Relaxed structures: I4/mmm Mn2Au(110) on C2/m In2Si2O7(010)

3 cells of Mn2Au(110) on 2 of In2Si2O7(010), with [1-10] along [001]; the film is strained by +3.9% and −1.0% in the plane and −1.6% along its normal. The learned potential PET-MAD placed the film on the substrate, for up to three pairs of terminations. DFT then relaxed up to 6 Å on each side of the interface, with the rest of the substrate held and the rest of the film rigid, and the same atoms of each slab alone.

The interface (15 Au, 20 In, 30 Mn, 70 O and 20 Si atoms), relaxed in r2SCAN+rVV10:
155
Lattice="4.7041 0 0 1.767 12.9583 0 0 0 44.8" pbc="T T F"
O 0.711 1.803 6.703
O 2.521 4.679 6.701
O 3.947 8.283 6.703
O 5.757 11.158 6.701
In 3.967 3.241 6.812
In 2.499 9.721 6.812
O 2.352 0.001 7.805
O 0.883 6.48 7.805
Si 1.556 1.402 8.052
Si 1.678 5.078 8.052
Si 4.792 7.881 8.052
Si 4.913 11.557 8.052
O 2.788 2.439 8.327
O 5.148 4.042 8.327
O 1.32 8.919 8.327
O 3.68 10.521 8.327
O 0.632 1.422 9.406
O 2.6 5.057 9.407
O 3.868 7.901 9.406
O 5.836 11.536 9.407
In 3.968 3.241 9.902
In 2.5 9.72 9.902
In 4.703 0.001 10.818
In 3.235 6.48 10.818
O 3.3 1.713 11.172
O 4.637 4.766 11.174
O 1.831 8.192 11.172
O 3.169 11.245 11.174
O 1.169 0.712 12.501
Si 2.363 1.811 12.501
O 1.618 3.24 12.501
Si 0.873 4.668 12.501
O 2.067 5.768 12.501
O 4.404 7.191 12.501
Si 5.598 8.29 12.501
O 4.853 9.719 12.501
Si 4.108 11.147 12.501
O 5.303 12.247 12.501
O 3.285 1.716 13.847
O 4.655 4.764 13.847
O 1.817 8.195 13.847
O 3.186 11.243 13.847
In 0 0 14.161
In 3.236 6.479 14.161
In 3.97 3.24 15.151
In 2.501 9.719 15.151
O 0.685 1.524 15.465
O 2.551 4.955 15.465
O 3.92 8.003 15.465
O 5.786 11.434 15.465
O 2.352 0 16.811
Si 1.607 1.429 16.811
O 2.801 2.528 16.811
O 5.138 3.951 16.811
Si 1.629 5.051 16.811
O 0.884 6.479 16.811
Si 4.843 7.908 16.811
O 1.333 9.007 16.811
O 3.67 10.43 16.811
Si 4.864 11.53 16.811
O 0.685 1.524 18.157
O 2.551 4.955 18.157
O 3.92 8.003 18.157
O 5.786 11.434 18.157
In 3.97 3.24 18.471
In 2.501 9.719 18.471
In 0 0 19.462
In 3.236 6.479 19.462
O 3.285 1.716 19.776
O 4.655 4.764 19.776
O 1.817 8.195 19.776
O 3.186 11.243 19.776
O 1.169 0.712 21.122
Si 2.363 1.811 21.122
O 1.618 3.24 21.122
Si 0.873 4.668 21.122
O 2.067 5.768 21.122
O 4.404 7.191 21.122
Si 5.598 8.29 21.122
O 4.853 9.719 21.122
Si 4.108 11.147 21.122
O 5.303 12.247 21.122
O 3.289 1.727 22.456
O 4.66 4.79 22.466
O 1.812 8.168 22.466
O 3.183 11.232 22.456
In 0 0 22.791
In 3.236 6.479 22.802
In 3.99 3.275 23.736
In 2.482 9.683 23.736
O 0.628 1.578 24.08
O 5.843 11.38 24.08
O 2.61 5.007 24.188
O 3.86 7.951 24.189
O 2.352 0 24.993
Si 1.647 1.394 25.341
O 2.854 2.483 25.347
O 3.617 10.475 25.347
Si 4.824 11.564 25.341
O 5.209 3.95 25.422
O 1.262 9.008 25.421
Si 1.683 5.082 25.541
Si 4.788 7.877 25.541
O 0.883 6.479 25.569
O 0.914 1.37 26.79
O 5.556 11.588 26.79
In 4.059 3.063 26.938
O 2.582 4.895 26.892
O 3.89 8.064 26.893
In 2.412 9.895 26.938
Mn 1.117 0.776 28.729
Mn 5.351 12.181 28.729
Mn 3.198 5.089 28.796
Mn 3.27 7.867 28.796
Mn 0.975 3.685 29.209
Au 5.586 6.478 29.23
Mn 5.493 9.271 29.208
Au 3.402 2.084 29.284
Au 3.067 10.873 29.284
Au 3.234 6.478 31.31
Mn 3.497 0.635 31.42
Au 1.075 2.132 31.357
Mn 3.352 3.667 31.416
Mn 3.114 9.289 31.416
Au 5.392 10.824 31.357
Mn 2.97 12.322 31.42
Mn 0.944 5.021 31.457
Mn 5.523 7.936 31.457
Mn 1.143 0.702 33.717
Au 3.429 2.159 33.717
Mn 1.011 3.616 33.717
Mn 3.3 5.021 33.717
Au 5.586 6.478 33.717
Mn 3.168 7.936 33.717
Mn 5.457 9.34 33.717
Au 3.039 10.798 33.717
Mn 5.325 12.255 33.717
Mn 3.495 0.702 36.018
Au 1.077 2.159 36.018
Mn 3.363 3.616 36.018
Mn 0.948 5.021 36.018
Au 3.234 6.478 36.018
Mn 5.52 7.936 36.018
Mn 3.105 9.34 36.018
Au 5.391 10.798 36.018
Mn 2.973 12.255 36.018
Mn 1.143 0.702 38.319
Au 3.429 2.159 38.319
Mn 1.011 3.616 38.319
Mn 3.3 5.021 38.319
Au 5.586 6.478 38.319
Mn 3.168 7.936 38.319
Mn 5.457 9.34 38.319
Au 3.039 10.798 38.319
Mn 5.325 12.255 38.319

The strained slab of I4/mmm Mn2Au(110) alone (15 Au and 30 Mn atoms), relaxed in r2SCAN+rVV10:
45
Lattice="4.7041 0 0 1.767 12.9583 0 0 0 22.4" pbc="T T F"
Mn 1.137 0.702 6.58
Au 3.427 2.157 6.593
Mn 1.012 3.612 6.58
Mn 3.294 5.021 6.58
Au 5.584 6.476 6.593
Mn 3.17 7.931 6.58
Mn 5.451 9.34 6.58
Au 3.037 10.796 6.593
Mn 5.327 12.251 6.58
Mn 3.487 0.695 8.88
Au 1.075 2.156 8.906
Mn 3.366 3.618 8.881
Mn 0.94 5.014 8.88
Au 3.232 6.476 8.906
Mn 5.523 7.938 8.881
Mn 3.097 9.334 8.88
Au 5.389 10.795 8.906
Mn 2.976 12.257 8.881
Mn 1.141 0.699 11.2
Au 3.427 2.157 11.2
Mn 1.009 3.614 11.2
Mn 3.298 5.019 11.2
Au 5.584 6.476 11.2
Mn 3.166 7.934 11.2
Mn 5.455 9.338 11.2
Au 3.037 10.796 11.2
Mn 5.323 12.253 11.2
Mn 3.493 0.699 13.501
Au 1.075 2.157 13.501
Mn 3.361 3.614 13.501
Mn 0.946 5.019 13.501
Au 3.232 6.476 13.501
Mn 5.518 7.934 13.501
Mn 3.103 9.338 13.501
Au 5.389 10.796 13.501
Mn 2.971 12.253 13.501
Mn 1.141 0.699 15.802
Au 3.427 2.157 15.802
Mn 1.009 3.614 15.802
Mn 3.298 5.019 15.802
Au 5.584 6.476 15.802
Mn 3.166 7.934 15.802
Mn 5.455 9.338 15.802
Au 3.037 10.796 15.802
Mn 5.323 12.253 15.802
